Relaxed structures: amorphous As50Sb13Te37

A learned potential made each cell by melting and quenching, and DFT then relaxed it at 0 K.

A cell of the glass, with its volume free (As49Sb13Te36), relaxed in r2SCAN+rVV10:
98
Lattice="14.3976 0 0 0 14.3976 0 0 0 14.3976" pbc="T T T"
As 1.58 4.158 0.046
As 10.443 5.992 0.254
Te 14.219 0.882 0.464
As 5.936 4.758 0.683
Te 12.399 4.369 0.867
As 6.323 0.355 1.223
Sb 2.803 9.055 1.299
Sb 8.456 11.832 1.332
As 10.098 0.918 1.508
As 3.542 6.471 1.534
As 7.665 7.742 1.504
Te 11.265 11.731 1.483
Te 3.157 1.765 1.746
As 1.409 5.458 2.22
As 6.115 9.545 2.214
Te 9.105 3.315 2.254
As 5.676 2.392 2.467
As 8.253 14.145 2.646
Te 0.406 9.151 2.723
Te 11.164 8.289 2.76
Te 0.352 12.907 2.914
Te 6.952 5.701 2.999
As 0.466 2.499 3.641
As 2.577 3.793 3.648
Te 11.68 1.269 3.657
As 7.853 10.494 3.659
As 3.892 11.347 3.671
As 3.36 14.372 3.755
As 12.249 6.172 3.871
Te 4.512 8.701 4.115
As 1.111 0.317 4.697
Sb 1.298 11.012 4.783
Te 6.192 12.238 4.754
Te 5.367 1.478 4.981
As 8.871 7.469 5.151
Sb 12.251 9.842 5.283
As 10.019 0.27 5.434
As 10.41 5.589 5.508
Te 13.419 3.452 5.575
Te 7.848 3.175 5.665
As 13.264 7.424 5.817
Te 2.7 5.469 6.137
As 9.806 9.423 6.339
As 11.672 13.059 6.382
Sb 1.483 7.936 6.61
Sb 7.089 6.592 7.034
As 10.698 2.019 7.122
As 11.793 6.302 7.444
Sb 4.539 13.612 7.364
As 12.633 0.548 7.757
As 8.335 13.888 7.81
Te 2.134 12.252 7.875
Te 1.384 1.253 8.039
Sb 0.702 4.014 8.032
Te 4.485 9.745 8.145
As 7.34 2.955 8.214
Te 12.707 9.859 8.325
As 10.603 8.282 8.361
As 10.269 12.404 8.38
Te 7.152 9.02 8.483
As 9.162 1.454 9.004
Te 8.574 5.158 9.007
Te 3.881 1.279 9.221
Te 6.484 12.79 9.319
Te 1.069 7.729 9.443
Te 12.654 3.6 9.605
Te 4.769 5.272 9.754
As 11.67 13.974 9.831
As 13.623 12.422 10.054
Sb 2.039 5.215 10.374
Sb 3.96 8.941 10.826
As 2.9 13.06 10.825
As 0.712 14.139 11.163
Te 11.812 6.726 11.337
Sb 10.141 10.556 11.406
Te 6.501 1.552 11.563
As 2.148 10.727 11.738
Te 2.555 2.401 11.998
As 13.548 2.705 11.985
Sb 4.961 3.845 12.213
As 9.926 5.096 12.318
Te 8.098 7.482 12.258
Te 12.799 11.217 12.284
Te 9.045 13.014 12.267
Te 10.986 2.487 12.354
Te 5.849 10.595 12.353
As 13.934 4.895 13.232
As 3.425 13.88 13.188
Te 1.223 8.113 13.401
As 2.883 6.05 13.528
As 1.01 13.394 13.505
As 3.674 11.376 13.582
As 9.613 9.169 13.675
As 7.76 1.324 13.838
As 11.756 7.876 13.759
Sb 11.487 13.721 13.813
As 6.154 7.137 14.039
As 8.07 3.717 14.27

A cell of the glass, with its volume free (As51Sb13Te38), relaxed in r2SCAN+rVV10:
102
Lattice="14.6148 0 0 0 14.6148 0 0 0 14.6148" pbc="T T T"
Te 2.43 10.867 0.077
Te 0.805 14.379 0.199
As 4.26 6.32 0.364
As 13.334 10.784 0.426
Te 14.211 3.967 0.814
As 11.635 9.013 0.761
Sb 5.359 12.184 0.817
As 8.172 7.251 1.026
Te 3.631 2.958 1.089
Te 9.861 1.343 1.152
As 11.589 12.387 1.241
As 7.407 0.469 1.345
As 4.484 9.805 1.629
As 6.844 5.235 1.732
As 10.289 6.008 1.657
Te 14.574 7.539 2.07
Sb 13.303 1.597 2.178
Te 7.69 12.704 2.447
Te 3.49 13.667 2.393
As 10.536 10.497 2.463
As 14.377 10.148 2.612
As 8.912 4.249 2.836
Te 3.433 6.829 2.846
As 6.906 8.551 2.82
As 6.337 1.829 3.183
Sb 2.149 3.894 3.355
Te 12.84 13.078 3.445
As 13.235 5.816 3.587
Te 0.981 1.224 3.77
As 5.947 6.47 3.758
As 12.429 10.527 4.131
As 5.236 14.451 4.194
Te 11.751 2.563 4.441
Te 11.349 7.461 4.449
As 2.247 10.312 4.393
As 8.151 1.842 4.864
As 8.371 5.507 4.924
Te 8.29 9.609 4.872
As 4.343 3.453 5.016
As 0.851 8.614 5.643
As 4.244 9.414 5.644
Te 1.545 12.533 5.574
As 3.712 1.141 5.788
Te 0.049 5.313 5.776
Sb 13.961 2.446 6.191
As 7.146 3.689 6.201
As 10.5 5.664 6.185
Sb 10.69 13.662 6.172
As 7.451 14.446 6.151
As 3.441 5.11 6.648
Te 7.174 8.003 6.875
Te 5.03 11.471 6.963
As 2.75 8.241 7.233
Te 10.307 10.982 7.207
As 14.341 10.017 7.408
Te 13.194 14.044 7.435
Te 5.493 0.651 7.674
As 9.69 7.456 7.737
As 2.68 12.18 7.91
As 9.086 0.2 8.005
Te 8.863 3.341 8.218
As 2.247 3.598 8.198
Te 5.33 5.633 8.46
Te 13.161 7.875 8.457
Te 12.449 3.407 8.552
As 1.854 9.998 8.74
Sb 8.538 12.105 9.12
As 1.397 5.646 9.354
Sb 11.525 0.663 9.561
As 4.153 2.898 9.693
Te 9.103 5.781 9.657
As 14.602 2.384 9.871
As 3.561 6.413 10.358
As 12.468 9.435 10.467
Te 7.926 9.581 10.509
Te 2.718 0.774 10.584
Te 10.822 12.654 10.725
Te 4.826 12.018 10.976
Te 0.917 12.022 11.14
As 0.5 4.332 11.331
As 12.763 5.154 11.36
Te 9.603 2.216 11.471
As 13.254 1.216 11.578
As 6.533 0.593 11.694
As 3.734 4.345 11.677
As 10.878 7.879 11.719
Te 6.267 4.748 12.225
Te 14.327 8.809 12.225
As 4.338 14.227 12.355
Sb 3.297 9.183 12.64
Sb 6.92 11.129 12.646
Sb 13.777 13.391 12.657
Sb 11.759 3.323 13.138
Sb 10.184 14.534 13.119
As 12.676 6.898 13.157
As 7.668 13.7 13.296
Te 10.063 9.774 13.384
Te 6.3 2.387 13.641
Te 2.023 6.735 13.571
Te 9.655 5.257 13.8
Sb 1.499 2.389 13.915
As 5.377 8.511 14.305

A cell of the glass, with its volume free (As49Sb13Te36), relaxed in r2SCAN+rVV10:
98
Lattice="14.4814 0 0 0 14.4814 0 0 0 14.4814" pbc="T T T"
As 13.888 7.961 0.32
As 9.742 5.603 0.38
As 11.472 3.89 0.514
As 2.604 6.366 0.679
As 5.821 10.264 0.856
Sb 4.461 2.683 1.209
As 1.239 12.633 1.32
As 4.716 13.239 1.292
Sb 9.681 11.468 1.453
As 14.335 3.449 1.689
As 4.905 6.8 1.721
As 12.214 0.354 2.111
As 10.421 7.154 2.203
As 4.019 9.097 2.202
As 0.129 1.027 2.4
Te 7.012 4.185 2.544
Te 13.014 6.847 2.55
As 7.621 10.025 2.514
Te 13.699 11.298 2.538
Sb 8.042 1.421 2.645
As 5.511 0.581 2.736
Te 1.939 4.762 2.737
Te 11.009 2.684 2.908
As 3.106 12.152 2.893
Te 9.362 13.178 3.732
As 13.229 3.788 3.877
As 7.139 11.811 4.235
As 9.94 5.822 4.338
As 4.964 8.921 4.508
As 9.499 9.13 4.62
Te 2.377 14.027 4.585
Te 4.099 6.46 4.69
As 7.907 7.236 4.687
As 14.369 1.743 4.752
As 1.196 8.839 4.853
As 0.153 11.129 5.021
Te 3.975 2.892 5.227
Sb 6.5 4.23 5.339
Sb 5.064 0.262 5.353
As 12.489 0.312 5.524
Te 8.027 1.666 5.511
Te 11.354 7.614 5.828
As 3.168 10.069 5.779
As 8.436 10.796 6.095
Te 12.282 10.795 6.154
Te 13.909 5.439 6.584
Te 11.618 2.286 7.047
As 0.321 7.972 7.018
As 6.602 9.553 7.177
As 7.748 7.388 7.253
As 13.932 13.981 7.407
As 2.477 6.879 7.518
As 3.521 9.099 8.061
As 2.302 1.157 8.342
Te 4.272 2.907 8.429
Te 10.189 5.005 8.412
Te 5.892 5.95 8.365
As 12.677 12.119 8.444
As 10.304 12.943 8.447
Te 4.187 12.605 8.519
Sb 6.956 13.058 8.452
As 10.002 7.641 8.736
Te 1.291 10.343 8.82
As 12.992 1.122 9.033
As 9.739 10.615 9.221
Sb 13.184 5.43 9.337
As 7.266 10.57 9.344
As 0.507 2.592 9.352
Te 12.518 8.128 9.872
Te 1.668 6.184 9.988
Sb 3.154 14.362 10.553
Sb 8.012 4.776 10.699
Sb 0.363 13.638 10.837
As 10.042 13.706 10.852
As 7.518 13.939 10.932
Te 5.289 2.582 11.05
Te 8.497 7.638 11.064
Sb 0.978 8.693 11.149
Te 10.585 3.467 11.553
As 10.036 11.306 11.606
Te 0.708 1.831 11.88
As 4.842 5.025 11.894
Te 3.779 8.726 11.867
Sb 7.423 11.589 12.313
Sb 11.125 6.613 12.612
Te 3.606 11.384 12.666
Te 14.027 11.715 12.7
Te 13.921 5.87 13.196
As 6.846 4.944 13.346
Te 2.881 4.294 13.524
As 10.174 2.144 13.835
Te 11.742 9.184 13.868
Te 12.247 0.505 13.973
Te 6.801 2.351 14.009
As 1.574 10.746 14.21
Te 6.59 7.902 14.333
Te 8.352 13.354 14.325
Te 3.149 0.4 14.358

A cell of the glass, with its volume free (As51Sb13Te38), relaxed in r2SCAN+rVV10:
102
Lattice="14.6484 0 0 0 14.6484 0 0 0 14.6484" pbc="T T T"
As 1.212 0.008 0.073
Te 6.945 1.995 0.242
Te 10.057 4.667 0.209
As 5.274 7.627 0.254
Te 10.492 14.442 0.356
Te 11.388 8.56 0.518
As 1.857 12.481 1.115
As 13.199 3.146 1.448
As 7.43 7.642 1.447
Te 1.552 9.002 1.44
As 4.898 10.1 1.651
As 7.38 10.115 1.903
Te 0.552 1.535 2.161
Sb 13.532 10.173 2.292
Te 13.999 5.496 2.378
Sb 4.341 12.748 2.442
As 2.791 5.308 2.537
Te 5.406 4.896 2.665
Sb 11.038 5.6 2.717
Te 7.443 13.368 2.893
Sb 6.621 1.538 3.045
Te 3.889 1.156 3.22
Te 10.973 11.755 3.211
Sb 12.665 14.034 3.241
Te 0.454 12.342 3.422
As 2.34 7.628 3.517
Te 10.179 1.425 3.637
As 12.086 3.31 3.658
As 4.134 9.327 3.887
Te 8.57 5.343 4.81
Te 2.523 4.064 4.87
Te 13.684 8.684 4.876
As 5.982 8.084 5.046
Sb 10.641 9.027 5.063
Te 7.728 10.09 5.246
As 14.511 1.611 5.595
As 13.332 11.097 5.901
As 12.883 14.406 5.945
Sb 0.315 5.424 6.046
As 10.61 0.775 6.147
Sb 6.6 14.396 6.075
Te 10.747 6.337 6.226
As 8.254 3.175 6.3
Te 1.974 0.029 6.414
Te 4.828 12.196 6.411
As 4.529 8.756 6.949
As 4.04 6.348 7.133
As 0.865 11.035 7.058
As 10.646 3.047 7.169
Te 11.396 10.267 7.531
Te 8.571 12.948 7.494
Te 14.29 3.133 7.715
As 6.833 10.941 7.659
Sb 3.361 2.155 7.986
As 7.522 6.782 8.125
Te 1.691 6.657 8.204
As 0.698 13.193 8.24
Te 6.962 4.188 8.357
Te 5.755 0.837 8.561
As 5.283 7.477 8.941
Te 0.139 10.017 9.325
As 11.743 0.303 9.357
As 9.968 2.083 9.372
As 2.929 12.82 9.474
Te 10.927 6.242 9.739
As 2.744 10.321 9.782
As 14.049 0.833 10.278
As 8.471 7.02 10.43
Te 8.959 9.673 10.375
As 2.536 1.664 10.531
As 1.713 4.006 10.796
Te 5.643 11.939 10.751
As 10.487 3.836 11.122
As 11.47 9.681 11.319
As 3.979 4.972 11.388
Te 14.294 7.112 11.442
As 11.052 13.649 11.36
As 14.288 13.212 11.463
Te 8.38 13.855 11.518
Te 4.904 1.741 11.724
As 2.127 13.092 11.829
Te 8.048 4.188 11.902
As 3.173 7.291 11.963
As 11.743 7.32 12.087
As 2.285 10.583 12.191
Te 13.286 2.314 12.353
As 5.435 8.19 12.472
As 10.234 0.898 12.66
As 4.713 10.583 12.803
As 0.949 3.444 13.099
As 3.614 4.329 13.733
As 0.096 5.726 13.659
As 11.151 10.721 13.66
As 13.65 13.932 13.736
Sb 9.09 7.228 14.025
Te 7.985 10.725 14.079
Te 13.848 11.246 14.053
As 2.44 6.502 14.215
Te 4.658 13.261 14.342
Sb 4.137 1.45 14.543
Sb 6.038 5.07 14.558
Sb 7.777 13.57 14.612

A cell of the glass, with its volume free (As49Sb13Te36), relaxed in r2SCAN+rVV10:
98
Lattice="14.3814 0 0 0 14.3814 0 0 0 14.3814" pbc="T T T"
As 13.664 10.969 0.079
Te 1.516 0.755 0.382
Te 10.877 9.138 0.497
As 9.925 4.682 0.742
As 2.778 7.269 0.811
As 9.027 1.102 0.904
Te 4.804 13.334 1.054
Te 11.507 0.255 1.218
Te 2.865 9.885 1.168
As 5.181 6.638 1.357
As 13.84 6.227 1.576
Sb 7.457 12.029 1.735
Te 2.401 3.036 1.821
Te 13.012 3.71 2.059
Sb 5.524 1.487 2.539
Te 9.917 6.681 2.557
Te 6.21 8.726 2.62
Te 10.563 11.633 2.799
As 1.572 6.555 2.858
As 8.014 0.386 3.047
As 1.491 12.256 3.066
As 4.37 5.519 3.438
As 12.378 6.857 3.534
Te 14.176 10.263 3.578
As 2.17 9.156 3.694
Te 0.225 0.089 3.778
As 11.731 0.976 3.776
Te 6.616 4.076 3.907
Te 9.37 2.238 4.341
As 12.168 4.548 4.453
Sb 9.229 9.59 4.504
As 4.93 11.97 4.468
As 10.762 13.286 4.861
Te 4.384 0.18 5.027
Te 5.045 7.558 5.011
As 2.624 11.374 5.07
As 0.068 4.168 5.343
As 3.18 3.454 5.837
As 8.368 11.731 5.913
As 12.621 12.128 6.036
Sb 0.742 6.648 6.097
Te 11.434 8.75 6.052
Sb 5.681 2.667 6.31
Sb 8.847 5.571 6.411
As 14.306 13.928 6.355
As 12.624 1.325 6.636
Te 5.968 10.751 6.571
As 8.228 8.12 6.976
Sb 3.324 5.829 7.173
As 14.06 3.178 7.566
As 2.064 2.316 7.783
Sb 0.265 9.58 7.782
Te 10.783 4.551 8.209
Te 6.729 4.947 8.243
As 9.344 11.397 8.188
Te 3.004 9.216 8.322
As 11.634 12.377 8.297
As 10.059 8.975 8.399
Te 7.252 13.709 8.355
Sb 9.085 1.572 8.478
Te 13.605 7.032 8.524
As 11.596 0.492 8.745
As 6.39 7.63 8.655
Te 2.342 12.209 8.832
Te 5.113 0.936 9.177
As 2.181 4.395 9.175
Te 0.632 0.034 9.717
As 4.271 3.955 10.438
As 14.363 10.517 10.364
As 10.391 5.894 10.455
Sb 1.954 7.188 10.631
Te 7.948 8.235 10.599
Te 6.148 11.43 10.662
Sb 4.029 13.281 10.895
As 13.613 12.817 11.215
Te 9.126 0.968 11.254
Te 4.614 6.473 11.363
As 0.82 3.237 11.521
As 8.341 4.863 11.572
As 12.683 9.09 11.593
As 11.785 4.184 11.729
As 1.802 9.611 11.846
As 3.089 2.435 12.093
As 9.772 3.098 12.612
Te 0.914 5.505 12.862
As 10.252 7.478 12.923
Te 4.854 10.203 12.906
As 11.648 10.91 12.963
Te 0.985 12.515 13.128
Sb 6.171 0.161 13.162
Te 13.771 1.943 13.383
As 0.037 8.801 13.41
As 8.333 6.168 13.743
As 11.788 5.671 13.75
Sb 3.667 4.23 13.993
As 8.472 13.406 14.029
Te 6.354 2.841 14.198
Te 7.271 9.772 14.237

A cell of the glass, with its volume free (As51Sb13Te38), relaxed in r2SCAN+rVV10:
102
Lattice="14.6851 0 0 0 14.6851 0 0 0 14.6851" pbc="T T T"
As 6.79 12.329 0.027
As 12.883 7.356 0.49
As 9.19 12.785 0.538
As 6.521 5.151 0.683
Te 7.432 8.649 0.748
As 5.996 14.46 0.98
As 5.226 7.25 1.203
As 4.929 3.399 1.408
Sb 14.097 10.999 1.541
Te 0.181 1.871 1.629
Te 12.38 13.329 1.814
As 6.697 10.829 2.02
Te 11.946 9.252 2.13
Te 1.376 5.229 2.362
Te 9.664 4.327 2.455
Te 3.573 10.149 2.518
As 9.002 11.467 2.662
As 9.603 0.583 2.831
Te 1.935 13.282 3.029
As 7.981 2.453 3.168
Sb 3.896 4.718 3.531
As 12.564 6.004 3.507
As 5.529 6.831 3.595
As 1.734 8.562 3.622
Sb 14.255 0.055 3.687
As 11.814 3.603 3.832
As 8.084 13.474 3.786
Te 9.238 7.893 4.45
As 0.142 6.015 4.579
As 4.04 8.578 4.565
Te 10.944 0.704 5.097
Te 1.526 2.148 5.076
As 2.462 11.849 5.21
As 0.717 10.003 5.351
Te 11.262 11.562 5.504
Te 5.413 0.948 5.572
As 11.259 6.672 5.553
Sb 8.165 2.474 5.849
As 10.427 4.341 5.755
Te 7.318 10.949 5.91
As 9.28 13.218 5.937
As 14.544 3.95 5.983
Te 6.679 4.859 6.23
Sb 4.1 3.386 6.298
As 9.544 9.677 6.369
Te 1.217 13.586 6.785
Te 2.888 6.57 7.05
As 1.46 8.772 7.485
As 13.983 7.526 7.573
As 1.307 4.608 7.927
Te 11.462 4.072 8.123
Te 4.204 10.853 8.081
As 0.371 11.608 8.319
As 12.573 14.627 8.263
Sb 5.242 0.044 8.371
As 14.343 1.742 8.468
Te 9.436 7.135 8.671
As 6.925 8.068 8.656
Sb 8.322 4.511 9.046
Te 12.799 9.312 9.081
Te 3.678 2.255 9.249
As 14.188 5.702 9.22
Te 10.069 11.921 9.272
As 6.272 11.762 9.482
Te 7.518 1.083 9.631
As 2.39 11.694 9.809
As 13.885 13.237 9.789
Sb 1.525 0.347 9.898
As 6.123 6.056 9.873
As 11.313 0.967 10.181
As 3.663 8.168 10.334
As 13.192 2.606 10.503
As 7.25 9.703 10.535
As 12.136 11.947 10.932
As 2.917 5.89 11.088
Te 11.519 7.898 11.137
As 1.748 9.66 11.073
As 0.567 6.641 11.376
Te 4.987 12.851 11.612
Sb 8.883 13.005 11.624
Te 8.804 4.082 11.86
Sb 5.484 0.981 12.008
Te 0.593 2.03 12.045
As 7.31 6.471 12.015
As 11.366 14.026 12.061
Te 5.392 8.828 12.247
Sb 11.713 4.62 12.461
As 5.773 4.854 13.023
Sb 13.75 8.751 13.023
Te 0.777 12.519 13.142
As 2.647 10.598 13.177
Te 14.529 5.052 13.333
As 3.699 6.128 13.425
Te 9.752 10.887 13.466
As 13.188 11.269 13.73
Te 7.6 1.028 13.948
Te 11.309 2.271 14.077
Te 10.562 6.677 14.159
Sb 13.512 0.45 14.271
Te 3.751 14.61 14.297
Te 2.962 3.725 14.356
Te 1.522 8.751 14.626
